Relaxed surfaces of AuSn (P63/mmc)

Miller indices refer to the conventional cell with roughly a = 4.4 Å, c = 5.6 Å. A slab's termination, or an adsorbate's site, needn't be the most stable one. Unless it was free, the lattice is the bulk crystal's, which may come from another functional.

A (10-10) slab (4 Au and 4 Sn atoms), relaxed in r2SCAN:
8
Lattice="4.355 0 0 0 5.6023 0 0 0 20.5659" pbc="T T F"
Sn 0 4.202 7.352
Au 2.177 2.804 8.46
Au 2.177 5.6 8.46
Sn 0 1.401 9.515
Sn 2.177 4.202 11.051
Au 0 0.003 12.106
Au 0 2.799 12.106
Sn 2.177 1.401 13.214

A (10-10) slab with H added as an adsorbate (8 Au, 1 H and 8 Sn atoms), relaxed in r2SCAN with the first 8 atoms held:
17
Lattice="4.355 5.6023 0 -4.355 5.6023 0 0 0 20.5659" pbc="T T F"
Sn 0 4.202 6.102
Sn 0 9.804 6.102
Au -2.177 2.804 7.21
Au 2.177 2.804 7.21
Au -2.177 5.6 7.21
Au 2.177 5.6 7.21
Sn 0 1.401 8.265
Sn 0 7.003 8.265
Sn -2.177 4.16 9.813
Sn 2.177 4.243 9.813
Au 0.01 2.798 10.882
Au -4.345 5.605 10.882
Au -0.01 5.605 10.882
Au -0.01 8.4 10.882
Sn -2.177 7.003 11.947
Sn 2.177 7.003 11.973
H -2.177 7.003 13.684

A (10-10) slab with H added as an adsorbate (8 Au, 1 H and 8 Sn atoms), relaxed in r2SCAN with the first 8 atoms held:
17
Lattice="4.355 5.6023 0 -4.355 5.6023 0 0 0 20.5659" pbc="T T F"
Sn 0 4.202 6.102
Sn 0 9.804 6.102
Au -2.177 2.804 7.21
Au 2.177 2.804 7.21
Au -2.177 5.6 7.21
Au 2.177 5.6 7.21
Sn 0 1.401 8.265
Sn 0 7.003 8.265
Sn -2.225 4.298 9.805
Sn 2.118 4.277 9.76
Au -0.069 8.424 10.704
Au -0.083 2.911 10.887
Au 0.044 5.696 10.933
Au 4.302 5.659 10.87
Sn -2.232 7.089 11.912
Sn 2.139 7.283 12.247
H 3.245 5.624 12.291

A (10-10) slab (8 Au and 8 Sn atoms), relaxed in r2SCAN:
16
Lattice="4.355 0 0 0 5.6023 0 0 0 28.109" pbc="T T F"
Sn 0 4.202 7.349
Au 2.177 0.003 8.519
Au 2.177 2.798 8.519
Sn 0 1.401 9.591
Sn 2.177 4.202 11.007
Au 0 0.013 12.188
Au 0 2.789 12.188
Sn 2.177 1.401 13.42
Sn 0 4.202 14.689
Au 2.177 2.814 15.921
Au 2.177 5.59 15.921
Sn 0 1.401 17.102
Sn 2.177 4.202 18.518
Au 0 2.804 19.59
Au 0 5.6 19.59
Sn 2.177 1.401 20.76

A (10-12) slab (14 Au and 14 Sn atoms), relaxed in r2SCAN:
28
Lattice="4.355 0 0 0 9.396 0 0 0 28.5222" pbc="T T F"
Sn 2.177 8.947 7.115
Au 0 1.262 7.486
Sn 2.177 3.299 7.728
Au 2.177 6.044 7.656
Sn 0 6.113 9.373
Au 0 3.26 9.624
Au 2.177 8.036 9.787
Sn 0 0.43 10.157
Sn 2.177 3.114 11.487
Au 0 4.929 11.997
Au 2.177 0.252 12.099
Sn 2.177 6.787 12.373
Sn 0 0.145 13.928
Au 2.177 1.983 14.261
Au 0 6.681 14.261
Sn 0 3.82 14.595
Sn 2.177 6.575 16.149
Au 2.177 3.714 16.423
Au 0 8.432 16.526
Sn 2.177 0.852 17.036
Sn 0 3.535 18.365
Au 2.177 5.326 18.735
Au 0 0.705 18.899
Sn 0 7.249 19.149
Sn 2.177 0.667 20.794
Au 2.177 7.318 20.866
Au 0 2.704 21.036
Sn 2.177 4.415 21.407

A (10-11) slab (20 Au and 20 Sn atoms), relaxed in r2SCAN:
40
Lattice="7.0959 0 0 -2.6728 8.2898 0 0 0 29.9231" pbc="T T F"
Au 4.047 8.111 7.894
Sn 3.195 3.379 8.415
Sn 1.563 7.366 8.353
Au 2.037 0.714 8.779
Au 0.696 4.765 8.787
Sn -1.728 5.98 8.84
Sn -0.344 2.305 8.97
Au 4.318 1.464 10.223
Au 2.956 5.518 10.331
Sn 1.956 0.653 11.604
Sn 0.612 4.764 11.68
Au -1.768 6.315 11.68
Au -0.466 2.127 11.801
Sn 2.811 7.792 11.99
Sn 4.178 3.643 12.087
Au 1.747 2.847 13.483
Au 0.377 6.992 13.461
Sn 5.038 6.201 14.612
Sn 6.372 2.055 14.661
Au 2.633 7.696 14.898
Au 3.955 3.579 15.025
Sn 2.888 0.931 15.263
Sn 1.549 5.074 15.311
Au 0.417 0.139 16.44
Au -0.885 4.284 16.462
Sn 2.409 7.633 17.836
Sn 3.776 3.483 17.933
Au 2.63 0.859 18.122
Au 1.26 4.96 18.243
Sn -1.12 6.511 18.243
Sn 0.208 2.332 18.319
Au 3.632 5.758 19.592
Au 4.942 1.522 19.7
Sn 2.509 0.681 20.953
Au 0.128 2.272 21.144
Sn 1.219 5.295 21.083
Au -1.205 6.51 21.137
Sn 3.392 7.896 21.508
Sn 5.024 3.909 21.57
Au 2.54 3.164 22.03

A (11-24) slab (18 Au and 18 Sn atoms), relaxed in r2SCAN:
36
Lattice="7.5431 0 0 0 10.3562 0 0 0 23.7036" pbc="T T F"
Sn 2.619 0.498 7.113
Sn 4.924 5.676 7.113
Au 3.624 3.019 7.325
Au 3.919 8.198 7.325
Au 0.18 1.236 8.248
Sn 1.163 4.002 8.21
Au 7.363 6.414 8.248
Sn 6.38 9.18 8.21
Sn 5.143 2.114 9.403
Sn 2.4 7.292 9.403
Au 3.743 4.781 9.553
Au 3.8 9.959 9.553
Au 0.012 3.041 10.593
Au 7.531 8.219 10.593
Sn 1.283 0.413 10.707
Sn 6.26 5.591 10.707
Au 3.772 1.199 11.852
Sn 2.449 3.788 11.852
Au 3.772 6.377 11.852
Sn 5.094 8.966 11.852
Sn 6.26 1.985 12.997
Sn 1.283 7.163 12.997
Au 0.012 4.535 13.11
Au 7.531 9.713 13.11
Au 3.743 2.796 14.151
Au 3.8 7.974 14.151
Sn 2.4 0.284 14.3
Sn 5.143 5.462 14.3
Au 7.363 1.163 15.456
Sn 1.163 3.575 15.493
Au 0.18 6.341 15.456
Sn 6.38 8.753 15.493
Au 3.624 4.557 16.379
Au 3.919 9.735 16.379
Sn 4.924 1.9 16.591
Sn 2.619 7.078 16.591

A (21-30) slab (16 Au and 16 Sn atoms), relaxed in r2SCAN:
32
Lattice="5.6023 0 0 0 11.5222 0 0 0 25.2089" pbc="T T F"
Sn 4.202 10.466 7.434
Au 0.017 8.069 7.948
Au 2.785 8.069 7.948
Sn 1.401 5.574 8.086
Sn 4.202 3.322 8.53
Au 2.814 0.832 9.087
Au 5.59 0.832 9.087
Sn 1.401 9.964 9.468
Sn 4.202 7.245 10.159
Au 0.007 4.846 10.504
Au 2.795 4.846 10.504
Sn 1.401 2.434 10.899
Sn 4.202 11.495 11.473
Au 0.008 9.053 11.89
Au 2.793 9.053 11.89
Sn 1.401 6.606 12.327
Sn 4.202 4.094 12.882
Au 2.809 1.646 13.319
Au 5.594 1.646 13.319
Sn 1.401 10.726 13.736
Sn 4.202 8.265 14.31
Au 2.808 5.853 14.705
Au 5.596 5.853 14.705
Sn 1.401 3.455 15.05
Sn 4.202 0.735 15.741
Au 0.013 9.867 16.122
Au 2.789 9.867 16.122
Sn 1.401 7.378 16.679
Sn 4.202 5.126 17.123
Au 2.818 2.63 17.261
Au 5.586 2.63 17.261
Sn 1.401 0.233 17.775

A (20-21) slab (28 Au and 28 Sn atoms), relaxed in r2SCAN:
56
Lattice="8.71 0 0 2.1775 11.8224 0 0 0 26.7906" pbc="T T F"
Sn 2.134 4.139 7.502
Sn 6.569 4.129 7.504
Au 4.34 2.494 8.181
Au 8.705 2.377 8.359
Sn 2.171 8.691 8.512
Sn 2.303 0.907 8.786
Sn 6.383 0.906 8.79
Au 2.166 11.315 8.877
Au 4.375 5.139 9.011
Sn 6.531 9.377 9.006
Au 8.697 5.101 9.06
Au 4.371 7.767 9.876
Au 8.695 7.752 9.88
Sn 2.189 6.055 10.517
Sn 6.528 6.095 10.536
Au 4.421 10.504 10.531
Au 8.631 10.496 10.535
Sn 4.359 3.08 11.031
Sn 8.701 3.055 11.086
Au 2.189 1.334 11.681
Au 6.519 1.336 11.691
Sn 2.173 11.432 12.204
Sn 6.534 11.414 12.197
Au 2.183 4.062 12.61
Au 6.523 4.083 12.612
Sn 4.361 8.509 12.591
Sn 8.705 8.507 12.595
Au 2.184 6.761 13.36
Au 6.526 6.761 13.431
Sn 4.349 5.014 14.199
Sn 8.715 5.016 14.195
Au 2.187 9.44 14.179
Au 6.527 9.461 14.18
Sn 2.175 2.109 14.594
Sn 6.537 2.091 14.586
Au 4.343 0.366 15.11
Au 8.724 0.364 15.1
Sn 8.719 10.467 15.705
Sn 4.351 10.443 15.759
Au 4.289 3.019 16.26
Au 8.789 3.027 16.256
Sn 2.182 7.428 16.254
Sn 6.521 7.467 16.274
Au 4.339 5.756 16.915
Au 8.725 5.771 16.911
Au 8.723 8.421 17.731
Sn 2.179 4.145 17.784
Au 4.335 8.383 17.779
Au 6.544 2.208 17.913
Sn 0.149 0.794 18.001
Sn 4.229 0.793 18.005
Sn 6.539 4.831 18.279
Au 8.715 11.145 18.432
Au 4.37 11.028 18.61
Sn 2.141 9.393 19.286
Sn 6.576 9.383 19.289

A (11-22) slab (14 Au and 14 Sn atoms), relaxed in r2SCAN:
28
Lattice="7.0959 0 0 0 7.5431 0 0 0 26.3142" pbc="T T F"
Sn 3.414 2.844 7.886
Sn 6.192 1.479 7.952
Au 1.656 0.852 8.402
Au 0.629 3.57 8.951
Au 4.158 7.392 9.005
Sn 5.421 4.912 9.541
Sn 1.835 5.991 9.667
Au 6.585 7.531 10.488
Au 3.066 3.571 10.611
Sn 4.229 1.171 11.548
Sn 0.651 2.39 11.557
Au 5.376 3.833 12.188
Au 1.78 7.324 12.186
Sn 2.856 4.898 13.157
Sn 6.404 6.268 13.157
Au 0.336 3.833 14.127
Au 3.932 7.324 14.128
Sn 1.483 1.171 14.766
Sn 5.061 2.39 14.757
Au 2.646 3.571 15.703
Au 6.223 7.531 15.826
Sn 3.877 5.991 16.647
Sn 0.291 4.912 16.773
Au 1.554 7.392 17.309
Au 5.083 3.57 17.363
Au 4.057 0.852 17.912
Sn 6.616 1.479 18.362
Sn 2.298 2.844 18.428
